Relaxed structures: amorphous Al0.5Ta0.5O1.22N0.52 on GaN

The learned potential PET-MAD made the insulator by melting and quenching. DFT then relaxed each cell, the stacks only partly.

A periodic stack with two interfaces, and hydrogen caps where the channel is cut (Al21Ga120H18N144O57Ta21), relaxed in r2SCAN:
381
Lattice="9.5674 5.5237 0 -9.5674 5.5237 0 0 0 46.4456" pbc="T T T"
Ga 1.594 2.794 0.046
Ga -0.038 5.52 0.038
Ga 4.759 2.767 0.073
Ga 3.175 5.55 0.055
Ga -1.643 8.23 0.161
Ga 4.765 8.272 0.285
N -3.179 1.842 0.605
N 0 1.793 0.586
N -7.951 4.621 0.593
N -4.829 4.62 0.558
N -1.654 4.559 0.587
N 3.172 1.855 0.664
N 1.574 4.635 0.678
N 4.791 4.619 0.677
N -3.25 7.319 0.68
N 0.017 7.353 0.68
N 3.151 7.401 0.692
N -1.586 10.102 0.663
Ga -0.002 1.827 2.546
Ga -7.972 4.611 2.542
Ga -3.167 1.835 2.596
Ga 3.184 1.839 2.595
Ga -4.794 4.631 2.575
Ga -1.608 4.591 2.55
Ga 1.589 4.606 2.607
Ga 4.789 4.605 2.603
Ga 7.982 4.608 2.594
Ga -3.201 7.356 2.613
Ga 0.013 7.361 2.607
Ga 3.166 7.367 2.636
N 0 0 3.237
N -4.784 2.762 3.237
N -1.595 2.762 3.237
N 1.595 2.762 3.237
N 4.784 2.762 3.237
N -6.378 5.524 3.237
N -3.189 5.524 3.237
N 0 5.524 3.237
N 3.189 5.524 3.237
N 6.378 5.524 3.237
N -1.595 8.286 3.237
N 1.595 8.286 3.237
Ga 0 0 5.194
Ga -4.784 2.762 5.194
Ga -1.595 2.762 5.194
Ga 1.595 2.762 5.194
Ga 4.784 2.762 5.194
Ga -6.378 5.524 5.194
Ga -3.189 5.524 5.194
Ga 0 5.524 5.194
Ga 3.189 5.524 5.194
Ga 6.378 5.524 5.194
Ga -1.595 8.286 5.194
Ga 1.595 8.286 5.194
N -3.189 1.841 5.835
N 0 1.841 5.835
N 3.189 1.841 5.835
N -7.973 4.603 5.835
N -4.784 4.603 5.835
N -1.595 4.603 5.835
N 1.595 4.603 5.835
N 4.784 4.603 5.835
N 7.973 4.603 5.835
N -3.189 7.365 5.835
N 0 7.365 5.835
N 3.189 7.365 5.835
Ga -3.189 1.841 7.792
Ga 0 1.841 7.792
Ga 3.189 1.841 7.792
Ga -7.973 4.603 7.792
Ga -4.784 4.603 7.792
Ga -1.595 4.603 7.792
Ga 1.595 4.603 7.792
Ga 4.784 4.603 7.792
Ga 7.973 4.603 7.792
Ga -3.189 7.365 7.792
Ga 0 7.365 7.792
Ga 3.189 7.365 7.792
N 0 0 8.432
N -4.784 2.762 8.432
N -1.595 2.762 8.432
N 1.595 2.762 8.432
N 4.784 2.762 8.432
N -6.378 5.524 8.432
N -3.189 5.524 8.432
N 0 5.524 8.432
N 3.189 5.524 8.432
N 6.378 5.524 8.432
N -1.595 8.286 8.432
N 1.595 8.286 8.432
Ga 0 0 10.389
Ga -4.784 2.762 10.389
Ga -1.595 2.762 10.389
Ga 1.595 2.762 10.389
Ga 4.784 2.762 10.389
Ga -6.378 5.524 10.389
Ga -3.189 5.524 10.389
Ga 0 5.524 10.389
Ga 3.189 5.524 10.389
Ga 6.378 5.524 10.389
Ga -1.595 8.286 10.389
Ga 1.595 8.286 10.389
N -3.189 1.841 11.029
N 0 1.841 11.029
N 3.189 1.841 11.029
N -7.973 4.603 11.029
N -4.784 4.603 11.029
N -1.595 4.603 11.029
N 1.595 4.603 11.029
N 4.784 4.603 11.029
N 7.973 4.603 11.029
N -3.189 7.365 11.029
N 0 7.365 11.029
N 3.189 7.365 11.029
H -3.189 1.841 12.049
H 0 1.841 12.049
H 3.189 1.841 12.049
H -7.973 4.603 12.049
H -1.595 4.603 12.049
H 4.784 4.603 12.049
H -3.189 7.365 12.049
H 0 7.365 12.049
H 3.189 7.365 12.049
H -3.189 1.841 16.009
H 0 1.841 16.009
H 3.189 1.841 16.009
H -7.973 4.603 16.009
H -1.595 4.603 16.009
H 4.784 4.603 16.009
H -3.189 7.365 16.009
H 0 7.365 16.009
H 3.189 7.365 16.009
N -3.189 1.841 17.029
N 0 1.841 17.029
N 3.189 1.841 17.029
N -7.973 4.603 17.029
N -4.784 4.603 17.029
N -1.595 4.603 17.029
N 1.595 4.603 17.029
N 4.784 4.603 17.029
N 7.973 4.603 17.029
N -3.189 7.365 17.029
N 0 7.365 17.029
N 3.189 7.365 17.029
Ga 0 0 17.669
Ga -4.784 2.762 17.669
Ga -1.595 2.762 17.669
Ga 1.595 2.762 17.669
Ga 4.784 2.762 17.669
Ga -6.378 5.524 17.669
Ga -3.189 5.524 17.669
Ga 0 5.524 17.669
Ga 3.189 5.524 17.669
Ga 6.378 5.524 17.669
Ga -1.595 8.286 17.669
Ga 1.595 8.286 17.669
N 0 0 19.626
N -4.784 2.762 19.626
N -1.595 2.762 19.626
N 1.595 2.762 19.626
N 4.784 2.762 19.626
N -6.378 5.524 19.626
N -3.189 5.524 19.626
N 0 5.524 19.626
N 3.189 5.524 19.626
N 6.378 5.524 19.626
N -1.595 8.286 19.626
N 1.595 8.286 19.626
Ga -3.189 1.841 20.266
Ga 0 1.841 20.266
Ga 3.189 1.841 20.266
Ga -7.973 4.603 20.266
Ga -4.784 4.603 20.266
Ga -1.595 4.603 20.266
Ga 1.595 4.603 20.266
Ga 4.784 4.603 20.266
Ga 7.973 4.603 20.266
Ga -3.189 7.365 20.266
Ga 0 7.365 20.266
Ga 3.189 7.365 20.266
N -3.189 1.841 22.223
N 0 1.841 22.223
N 3.189 1.841 22.223
N -7.973 4.603 22.223
N -4.784 4.603 22.223
N -1.595 4.603 22.223
N 1.595 4.603 22.223
N 4.784 4.603 22.223
N 7.973 4.603 22.223
N -3.189 7.365 22.223
N 0 7.365 22.223
N 3.189 7.365 22.223
Ga 0 0 22.863
Ga -4.784 2.762 22.863
Ga -1.595 2.762 22.863
Ga 1.595 2.762 22.863
Ga 4.784 2.762 22.863
Ga -6.378 5.524 22.863
Ga -3.189 5.524 22.863
Ga 0 5.524 22.863
Ga 3.189 5.524 22.863
Ga 6.378 5.524 22.863
Ga -1.595 8.286 22.863
Ga 1.595 8.286 22.863
N 0 0 24.82
N -4.784 2.762 24.82
N -1.595 2.762 24.82
N 1.595 2.762 24.82
N 4.784 2.762 24.82
N -6.378 5.524 24.82
N -3.189 5.524 24.82
N 0 5.524 24.82
N 3.189 5.524 24.82
N 6.378 5.524 24.82
N -1.595 8.286 24.82
N 1.595 8.286 24.82
Ga 3.183 1.85 25.438
Ga -7.968 4.605 25.438
Ga -3.181 7.371 25.448
Ga -3.189 1.845 25.482
Ga -0.002 1.838 25.47
Ga -4.777 4.599 25.456
Ga -1.593 4.595 25.486
Ga 1.589 4.609 25.504
Ga 4.791 4.619 25.453
Ga 7.973 4.611 25.492
Ga -0.006 7.35 25.479
Ga 3.197 7.361 25.452
N 0.008 1.821 27.401
N -3.194 1.861 27.428
N 3.192 1.879 27.372
N -7.915 4.587 27.371
N -4.752 4.612 27.398
N -1.603 4.573 27.442
N 4.82 4.657 27.399
N -0.004 7.327 27.447
N 3.204 7.343 27.387
N -3.159 7.408 27.388
N 1.589 4.62 27.499
N 7.988 4.632 27.47
Ga 4.795 2.815 27.928
Ga 1.619 8.265 27.932
Ga -6.331 5.54 27.963
Ga -3.175 5.547 28.018
Ga -1.591 2.716 28.092
Ga -4.783 2.782 28.098
Ga 1.586 2.755 28.067
Ga -9.508 5.513 28.095
Ga 3.219 5.522 28.063
Ga 6.403 5.584 28.122
Ga -1.572 8.311 28.069
Ga -0.045 5.485 28.212
O 4.784 3.009 29.794
O -6.129 5.945 29.787
O -3.288 5.987 29.81
O 1.713 8.035 29.844
O -1.524 2.413 29.931
O -1.252 8.276 29.936
O 4.537 8.28 29.877
N 0.507 10.742 29.907
N 1.355 2.584 29.968
O 3.509 5.606 29.957
O 6.26 5.675 30.008
N -0.465 5.158 30.091
Al 4.922 4.618 30.617
Al -4.685 6.869 30.554
Al 3.295 7.314 30.57
Ta -7.813 6.402 30.831
Ta 0.358 8.859 30.956
Ta -0.01 3.552 31.06
Al -2.439 1.458 31.203
Ta -1.765 6.442 31.248
O -3.413 7.401 31.812
O -5.907 6.979 31.946
N -0.214 7.332 32.114
O 0.854 1.611 32.332
O -1.342 2.785 32.281
N 2.75 7.335 32.294
O 1.021 10.068 32.273
O -2.222 5.096 32.38
N 7.76 5.646 32.422
N 5.085 4.315 32.454
O 1.029 4.553 32.459
N 5.761 7.495 32.576
Al 1.229 6.426 32.908
Al -0.087 0.252 33.029
Ta -4.863 7.989 33.196
Ta 6.109 5.649 33.453
Ta -2.542 3.494 33.655
Ta 3.968 7.902 33.697
O 3.177 3.157 34.148
O -4.405 4.067 34.244
Al 1.624 4.126 34.157
O -4.083 6.973 34.531
O 4.462 6.401 34.603
O 0.033 0.062 34.735
N 1.529 5.896 34.656
O -1.422 4.454 34.756
O -2.088 2.085 34.953
O 2.58 8.378 34.955
O 6.687 4.916 35.117
O -6.479 5.976 35.203
N 0.939 2.918 35.325
Al -4.837 5.516 35.36
Al 2.594 2.046 35.599
Ta 8.267 5.565 35.982
Ta -0.68 3.248 36.215
Ta 2.046 6.951 36.183
O 3.412 2.62 37.002
O -0.796 9.672 36.981
N -0.984 1.519 37.22
O -1.019 4.859 37.221
N -4.293 5.029 37.151
O 3.585 7.706 37.193
O 0.498 7.221 37.328
O 2.215 5.335 37.353
O -2.311 7.513 37.868
Al 2.614 3.684 38.047
Al 0.467 5.331 38.013
N 0.761 3.295 38.138
Al -0.736 8.334 38.106
Ta -5.085 3.48 38.171
Ta -3.435 6.23 38.491
Ta -0.018 1.785 38.922
O -3.924 2.638 39.301
O 1.554 0.9 39.602
N -6.046 4.22 39.639
O 7.932 6.049 39.568
O -4.838 6.964 39.61
O -2.471 5.257 39.689
O -0.553 8.961 39.683
N 3.235 3.988 39.795
N 0.532 5.512 39.844
O -1.025 2.866 40.259
O 3.289 7.054 40.264
O 6.328 3.729 40.461
Al -1.006 4.674 40.511
Al -1.638 10.023 40.475
Ta 2.261 5.564 40.653
Ta 4.616 3.075 40.791
Ta -6.655 5.733 40.773
Al -2.162 1.587 40.871
Ta -5.098 2.952 41.178
O -3.471 2.249 41.775
O -5.023 4.783 41.916
O -7.767 4.946 42.019
O 7.936 5.731 41.979
N -5.983 7.267 42.037
O 4.446 4.537 42.15
N -1.204 4.788 42.323
O 0.887 2.494 42.45
O 1.804 5.732 42.448
O -3.36 6.942 42.377
O -0.691 7.773 42.548
O 3.537 7.956 42.682
Al -4.785 6.075 43.2
Ta -1.808 6.415 43.252
Al 2.345 1.98 43.428
Ta -0.135 3.635 43.549
Al 2.448 6.949 43.599
Al 8.06 6.079 43.733
Al -7.777 4.654 43.781
Ta 4.812 4.723 43.959
Al -0.288 8.709 43.982
N -1.31 2.378 44.385
N -6.498 5.884 44.355
N 1.513 8.354 44.443
N -0.044 10.566 44.374
N 6.506 5.416 44.528
O -3.408 5.665 44.49
O 4.618 2.981 44.67
O 1.656 3.082 44.673
O -0.262 5.316 44.657
N 3.453 5.843 44.683
O -1.583 7.861 44.819
Ga -1.577 2.713 46.274
Ga -3.224 5.52 46.339
Ga -6.41 5.611 46.276
Ga 0 10.971 46.31
Ga 6.408 5.499 46.418
Ga 1.579 8.303 46.38

A periodic stack with two interfaces, and hydrogen caps where the channel is cut (Al21Ga120H18N144O57Ta21), relaxed in r2SCAN:
381
Lattice="9.5674 5.5237 0 -9.5674 5.5237 0 0 0 46.5172" pbc="T T T"
Ga -9.497 5.538 0.008
Ga -4.73 8.296 0.043
Ga 1.652 2.76 0.071
Ga 6.465 5.542 0.086
Ga 3.217 5.579 0.091
Ga 1.663 8.282 0.071
N -3.092 1.864 0.641
N -7.877 4.62 0.638
N -4.714 4.621 0.556
N -1.546 4.634 0.593
N 3.312 7.42 0.625
N 0.036 1.839 0.675
N 1.648 4.619 0.661
N 4.818 4.638 0.657
N -6.317 7.367 0.684
N -3.119 7.402 0.662
N 0.075 7.352 0.695
N -1.517 10.134 0.651
Ga -0.004 1.839 2.604
Ga -3.176 1.851 2.587
Ga -7.959 4.608 2.592
Ga -4.776 4.604 2.558
Ga -1.586 4.609 2.565
Ga 1.593 4.608 2.605
Ga 4.785 4.604 2.609
Ga -6.372 7.363 2.612
Ga -3.177 7.37 2.597
Ga 0.005 7.358 2.606
Ga 3.21 7.378 2.591
Ga -1.581 10.123 2.599
N 0 0 3.237
N -4.784 2.762 3.237
N -1.595 2.762 3.237
N 1.595 2.762 3.237
N 4.784 2.762 3.237
N -6.378 5.524 3.237
N -3.189 5.524 3.237
N 0 5.524 3.237
N 3.189 5.524 3.237
N 6.378 5.524 3.237
N -1.595 8.286 3.237
N 1.595 8.286 3.237
Ga 0 0 5.194
Ga -4.784 2.762 5.194
Ga -1.595 2.762 5.194
Ga 1.595 2.762 5.194
Ga 4.784 2.762 5.194
Ga -6.378 5.524 5.194
Ga -3.189 5.524 5.194
Ga 0 5.524 5.194
Ga 3.189 5.524 5.194
Ga 6.378 5.524 5.194
Ga -1.595 8.286 5.194
Ga 1.595 8.286 5.194
N -3.189 1.841 5.835
N 0 1.841 5.835
N 3.189 1.841 5.835
N -7.973 4.603 5.835
N -4.784 4.603 5.835
N -1.595 4.603 5.835
N 1.595 4.603 5.835
N 4.784 4.603 5.835
N 7.973 4.603 5.835
N -3.189 7.365 5.835
N 0 7.365 5.835
N 3.189 7.365 5.835
Ga -3.189 1.841 7.792
Ga 0 1.841 7.792
Ga 3.189 1.841 7.792
Ga -7.973 4.603 7.792
Ga -4.784 4.603 7.792
Ga -1.595 4.603 7.792
Ga 1.595 4.603 7.792
Ga 4.784 4.603 7.792
Ga 7.973 4.603 7.792
Ga -3.189 7.365 7.792
Ga 0 7.365 7.792
Ga 3.189 7.365 7.792
N 0 0 8.432
N -4.784 2.762 8.432
N -1.595 2.762 8.432
N 1.595 2.762 8.432
N 4.784 2.762 8.432
N -6.378 5.524 8.432
N -3.189 5.524 8.432
N 0 5.524 8.432
N 3.189 5.524 8.432
N 6.378 5.524 8.432
N -1.595 8.286 8.432
N 1.595 8.286 8.432
Ga 0 0 10.389
Ga -4.784 2.762 10.389
Ga -1.595 2.762 10.389
Ga 1.595 2.762 10.389
Ga 4.784 2.762 10.389
Ga -6.378 5.524 10.389
Ga -3.189 5.524 10.389
Ga 0 5.524 10.389
Ga 3.189 5.524 10.389
Ga 6.378 5.524 10.389
Ga -1.595 8.286 10.389
Ga 1.595 8.286 10.389
N -3.189 1.841 11.029
N 0 1.841 11.029
N 3.189 1.841 11.029
N -7.973 4.603 11.029
N -4.784 4.603 11.029
N -1.595 4.603 11.029
N 1.595 4.603 11.029
N 4.784 4.603 11.029
N 7.973 4.603 11.029
N -3.189 7.365 11.029
N 0 7.365 11.029
N 3.189 7.365 11.029
H -3.189 1.841 12.049
H 0 1.841 12.049
H 3.189 1.841 12.049
H -7.973 4.603 12.049
H -1.595 4.603 12.049
H 4.784 4.603 12.049
H -3.189 7.365 12.049
H 0 7.365 12.049
H 3.189 7.365 12.049
H -3.189 1.841 16.009
H 0 1.841 16.009
H 3.189 1.841 16.009
H -7.973 4.603 16.009
H -1.595 4.603 16.009
H 4.784 4.603 16.009
H -3.189 7.365 16.009
H 0 7.365 16.009
H 3.189 7.365 16.009
N -3.189 1.841 17.029
N 0 1.841 17.029
N 3.189 1.841 17.029
N -7.973 4.603 17.029
N -4.784 4.603 17.029
N -1.595 4.603 17.029
N 1.595 4.603 17.029
N 4.784 4.603 17.029
N 7.973 4.603 17.029
N -3.189 7.365 17.029
N 0 7.365 17.029
N 3.189 7.365 17.029
Ga 0 0 17.669
Ga -4.784 2.762 17.669
Ga -1.595 2.762 17.669
Ga 1.595 2.762 17.669
Ga 4.784 2.762 17.669
Ga -6.378 5.524 17.669
Ga -3.189 5.524 17.669
Ga 0 5.524 17.669
Ga 3.189 5.524 17.669
Ga 6.378 5.524 17.669
Ga -1.595 8.286 17.669
Ga 1.595 8.286 17.669
N 0 0 19.626
N -4.784 2.762 19.626
N -1.595 2.762 19.626
N 1.595 2.762 19.626
N 4.784 2.762 19.626
N -6.378 5.524 19.626
N -3.189 5.524 19.626
N 0 5.524 19.626
N 3.189 5.524 19.626
N 6.378 5.524 19.626
N -1.595 8.286 19.626
N 1.595 8.286 19.626
Ga -3.189 1.841 20.266
Ga 0 1.841 20.266
Ga 3.189 1.841 20.266
Ga -7.973 4.603 20.266
Ga -4.784 4.603 20.266
Ga -1.595 4.603 20.266
Ga 1.595 4.603 20.266
Ga 4.784 4.603 20.266
Ga 7.973 4.603 20.266
Ga -3.189 7.365 20.266
Ga 0 7.365 20.266
Ga 3.189 7.365 20.266
N -3.189 1.841 22.223
N 0 1.841 22.223
N 3.189 1.841 22.223
N -7.973 4.603 22.223
N -4.784 4.603 22.223
N -1.595 4.603 22.223
N 1.595 4.603 22.223
N 4.784 4.603 22.223
N 7.973 4.603 22.223
N -3.189 7.365 22.223
N 0 7.365 22.223
N 3.189 7.365 22.223
Ga 0 0 22.863
Ga -4.784 2.762 22.863
Ga -1.595 2.762 22.863
Ga 1.595 2.762 22.863
Ga 4.784 2.762 22.863
Ga -6.378 5.524 22.863
Ga -3.189 5.524 22.863
Ga 0 5.524 22.863
Ga 3.189 5.524 22.863
Ga 6.378 5.524 22.863
Ga -1.595 8.286 22.863
Ga 1.595 8.286 22.863
N 0 0 24.82
N -4.784 2.762 24.82
N -1.595 2.762 24.82
N 1.595 2.762 24.82
N 4.784 2.762 24.82
N -6.378 5.524 24.82
N -3.189 5.524 24.82
N 0 5.524 24.82
N 3.189 5.524 24.82
N 6.378 5.524 24.82
N -1.595 8.286 24.82
N 1.595 8.286 24.82
Ga -1.605 4.599 25.432
Ga 1.587 4.592 25.42
Ga -0.003 7.373 25.44
Ga 3.187 7.373 25.426
Ga -0.015 1.838 25.46
Ga 3.182 1.841 25.495
Ga -7.984 4.613 25.47
Ga -4.806 4.611 25.482
Ga 4.79 4.584 25.493
Ga 7.956 4.6 25.516
Ga -3.189 7.366 25.473
Ga 6.372 7.355 25.496
N 1.536 4.572 27.345
N -0.096 1.83 27.382
N -4.905 4.623 27.433
N -1.652 4.599 27.352
N -3.216 7.343 27.415
N -0.014 7.368 27.377
N 3.148 7.359 27.35
N 1.489 10.13 27.404
N 3.103 1.843 27.472
N 4.727 4.516 27.47
N 7.858 4.566 27.496
N 6.303 7.324 27.478
Ga -0.048 5.518 27.91
Ga 3.119 5.502 27.906
Ga 1.477 2.764 28.024
Ga -3.255 5.491 27.998
Ga 1.577 8.298 27.97
Ga 4.697 8.284 28.035
Ga -1.673 2.759 28.052
Ga 9.445 5.516 28.111
Ga -4.823 8.169 28.131
Ga -1.611 8.236 28.109
Ga -6.544 5.531 28.164
Ga 6.259 5.485 28.203
O 2.998 5.682 29.707
O -3.29 5.367 29.846
O 0.126 5.484 29.773
O -0.329 0.212 29.891
O 1.013 2.763 29.867
O -4.951 2.907 29.875
O -1.8 3.221 29.854
O -4.644 7.509 29.943
O 1.609 8.256 29.867
N -1.376 7.797 29.961
O 5.844 5.404 30.065
N -7.021 5.628 30.05
Al -0.275 3.894 30.467
Al 0.28 7.144 30.513
Al 0.991 1.067 30.635
Al -3.54 3.745 30.712
Al -5.638 6.387 30.975
Ta -2.797 7.068 30.964
Ta 2.918 9.186 31.16
Ta 3.916 5.715 31.286
Al 6.803 4.957 31.513
O -5.101 4.761 31.583
N -3.234 8.759 32.005
O 0.62 7.052 32.148
O -0.287 4.132 32.213
O -2.277 5.82 32.197
N -3.156 2.914 32.256
N 3.012 4.318 32.264
N 3.435 7.329 32.315
N 1.011 1.744 32.423
O 8.113 5.62 32.397
O -5.618 7.301 32.459
O 5.465 5.59 32.562
N 1.888 9.823 32.581
Al -1.95 3.98 33.106
Ta 4.873 3.218 33.235
Ta 1.44 3.643 33.173
Al 5.336 7.337 33.157
Al 1.756 6.863 33.373
Ta -0.373 1.035 33.546
N -1.121 2.605 34.333
O 1.188 5.394 34.319
N -3.815 7.421 34.393
Ta 1.83 9.805 34.445
O -3.028 4.512 34.491
O 2.219 2.964 34.694
O 1.82 7.98 34.752
O 4.557 4.414 34.872
O 5.588 7.045 34.877
N 0.185 10.7 34.898
Ta -4.309 5.711 34.993
O -6.132 5.091 35.152
O -0.944 7.091 35.472
Al -2.479 2.266 35.583
Al -2.563 7.654 35.768
Al 3.179 3.819 35.93
Al 5.707 5.401 36.01
O -2.549 9.36 36.073
Al -1.104 10.378 36.208
Ta 0.4 6.01 36.286
O 7.386 6.207 36.322
N -3.598 6.159 36.751
O 2.133 4.873 36.941
N 3.79 2.526 37.007
O -2.943 3.139 37.031
N -0.884 5.102 37.321
O 4.698 5.401 37.424
O 1.03 7.332 37.429
O -0.068 10.05 37.575
Ta -2.671 4.712 37.891
Ta -5.423 6.571 37.958
Al 3.305 5.057 38.373
O -7.277 6.069 38.64
O -4.72 4.704 38.697
Ta -8.801 5.102 39.07
Al 1.085 7.291 39.142
N -4.36 7.089 39.461
O 2.384 6.174 39.601
O -0.435 6.891 39.836
N 3.456 3.88 39.94
N -2.557 4.779 39.923
O 1.36 8.947 39.872
N -0.604 0.375 40.1
O 6.527 4.114 40.225
O 0.466 4.332 40.409
Ta -4.411 5.252 40.634
Ta 4.944 3.005 40.692
Al 2.095 4.77 40.758
Ta -1.002 5.417 40.809
O -5.815 4.05 40.993
Ta 7.574 5.331 41.196
Al 2.217 9.015 41.466
N -4.809 6.903 41.979
O 6.846 6.899 42.155
O -3.685 4.279 42.31
O 5.08 4.458 42.285
O -1.481 6.489 42.293
O -1.073 9.725 42.33
O 0.986 2.083 42.367
O -1.156 3.855 42.417
O 1.439 7.726 42.422
O -7.946 4.824 42.451
O 1.837 4.933 42.577
Ta -2.81 2.954 43.218
Ta 0.463 3.655 43.479
Ta -7.859 6.4 43.651
Ta 0.199 9.129 43.69
Al 1.722 6.446 43.762
Al -4.59 6.71 43.795
Al -1.434 6.47 43.999
Ta 4.809 4.624 44.054
N 0.166 5.522 44.519
O -4.08 2.778 44.62
O -1.296 2.937 44.613
O -6.114 5.916 44.554
O -3.083 5.944 44.608
N 1.491 2.564 44.747
N 4.823 2.847 44.669
N -9.168 5.319 44.654
O 3.23 5.689 44.67
N -1.141 8.196 44.655
O 6.303 5.452 44.763
O 1.663 8.07 44.756
Ga -4.638 2.773 46.402
Ga -1.504 2.782 46.483
Ga 0.084 5.54 46.454
Ga -6.302 5.564 46.495
Ga -3.126 5.585 46.497
Ga -1.501 8.299 46.508
